Relaxed crystal structures

KSrCeSbO6 (F-43m), relaxed in r2SCAN+rVV10:
{"group": "F-43m", "cell": {"a": 8.361}, "sites": [["K", "4a", 0, 0, 0], ["Sr", "4b", 0.5, 0.5, 0.5], ["Ce", "4c", 0.25, 0.25, 0.25], ["Sb", "4d", 0.75, 0.75, 0.75], ["O", "24g", 0.5135, 0.25, 0.25]]}

RbKCeTeO6 (F-43m), relaxed in r2SCAN+rVV10:
{"group": "F-43m", "cell": {"a": 8.343}, "sites": [["K", "4a", 0, 0, 0], ["Rb", "4b", 0.5, 0.5, 0.5], ["Ce", "4c", 0.25, 0.25, 0.25], ["Te", "4d", 0.75, 0.75, 0.75], ["O", "24g", 0.518, 0.25, 0.25]]}

RbKCeTeO6 (R3), relaxed in r2SCAN+rVV10:
{"group": "R3", "cell": {"a": 5.779, "c": 17.975}, "sites": [["Ce", "3a", 0, 0, 0.1667], ["Te", "3a", 0, 0, 0.8454], ["Rb", "3a", 0, 0, 0.365], ["K", "3a", 0, 0, 0.6443], ["O", "9b", 0.3666, 0.0811, 0.2377], ["O", "9b", 0.3829, 0.302, 0.1133]]}

KNaCeTeO6 (R3), relaxed in r2SCAN+rVV10:
{"group": "R3", "cell": {"a": 5.729, "c": 16.197}, "sites": [["Ce", "3a", 0, 0, 0.1667], ["Te", "3a", 0, 0, 0.8519], ["K", "3a", 0, 0, 0.3717], ["Na", "3a", 0, 0, 0.6479], ["O", "9b", 0.3675, 0.0623, 0.2476], ["O", "9b", 0.3844, 0.3007, 0.1106]]}

KBaCePaO6 (F-43m), relaxed in r2SCAN+rVV10:
{"group": "F-43m", "cell": {"a": 8.787}, "sites": [["K", "4a", 0, 0, 0], ["Ba", "4b", 0.5, 0.5, 0.5], ["Ce", "4c", 0.25, 0.25, 0.25], ["Pa", "4d", 0.75, 0.75, 0.75], ["O", "24g", 0.5038, 0.25, 0.25]]}

KCe(BO3)(TeO3) (R3), relaxed in r2SCAN+rVV10:
{"group": "R3", "cell": {"a": 5.45, "c": 18.183}, "sites": [["Ce", "3a", 0, 0, 0], ["Te", "3a", 0, 0, 0.2112], ["K", "3a", 0, 0, 0.4642], ["B", "3a", 0, 0, 0.7377], ["O", "9b", 0.3778, 0.1506, 0.0727], ["O", "9b", 0.6437, 0.9597, 0.9264]]}

KCeNiAcO6 (F-43m), relaxed in r2SCAN+rVV10:
{"group": "F-43m", "cell": {"a": 8.077}, "sites": [["K", "4a", 0, 0, 0], ["Ac", "4b", 0.5, 0.5, 0.5], ["Ce", "4c", 0.25, 0.25, 0.25], ["Ni", "4d", 0.75, 0.75, 0.75], ["O", "24g", 0.5193, 0.25, 0.25]]}

KCaCeSbO6 (R3), relaxed in r2SCAN+rVV10:
{"group": "R3", "cell": {"a": 5.757, "c": 14.78}, "sites": [["Ce", "3a", 0, 0, 0], ["Sb", "3a", 0, 0, 0.4952], ["K", "3a", 0, 0, 0.251], ["Ca", "3a", 0, 0, 0.7791], ["O", "9b", 0.0872, 0.3568, 0.0825], ["O", "9b", 0.8783, 0.6623, 0.9013]]}

KBaCeTaO6 (F-43m), relaxed in r2SCAN+rVV10:
{"group": "F-43m", "cell": {"a": 8.444}, "sites": [["K", "4a", 0, 0, 0], ["Ba", "4b", 0.5, 0.5, 0.5], ["Ce", "4c", 0.25, 0.25, 0.25], ["Ta", "4d", 0.75, 0.75, 0.75], ["O", "24g", 0.5144, 0.25, 0.25]]}

KNaCeTeO6 (C2), no spin, relaxed in r2SCAN+rVV10:
{"group": "C2", "cell": {"a": 5.632, "b": 10.084, "c": 6.462, "beta": 103.12}, "sites": [["Ce", "2a", 0, 0.167, 0], ["Te", "2a", 0, 0.8378, 0], ["Na", "2a", 0, 0.506, 0], ["K", "2b", 0, 0.3752, 0.5], ["O", "4c", 0.1774, 0.9803, 0.1677], ["O", "4c", 0.2535, 0.329, 0.1669], ["O", "4c", 0.6993, 0.2031, 0.1715]]}

KSrCeSbO6 (R3), relaxed in r2SCAN+rVV10:
{"group": "R3", "cell": {"a": 5.906, "c": 14.312}, "sites": [["Ce", "3a", 0, 0, 0], ["Sb", "3a", 0, 0, 0.4996], ["K", "3a", 0, 0, 0.2501], ["Sr", "3a", 0, 0, 0.7451], ["O", "9b", 0.1145, 0.3545, 0.0877], ["O", "9b", 0.8639, 0.6451, 0.9142]]}
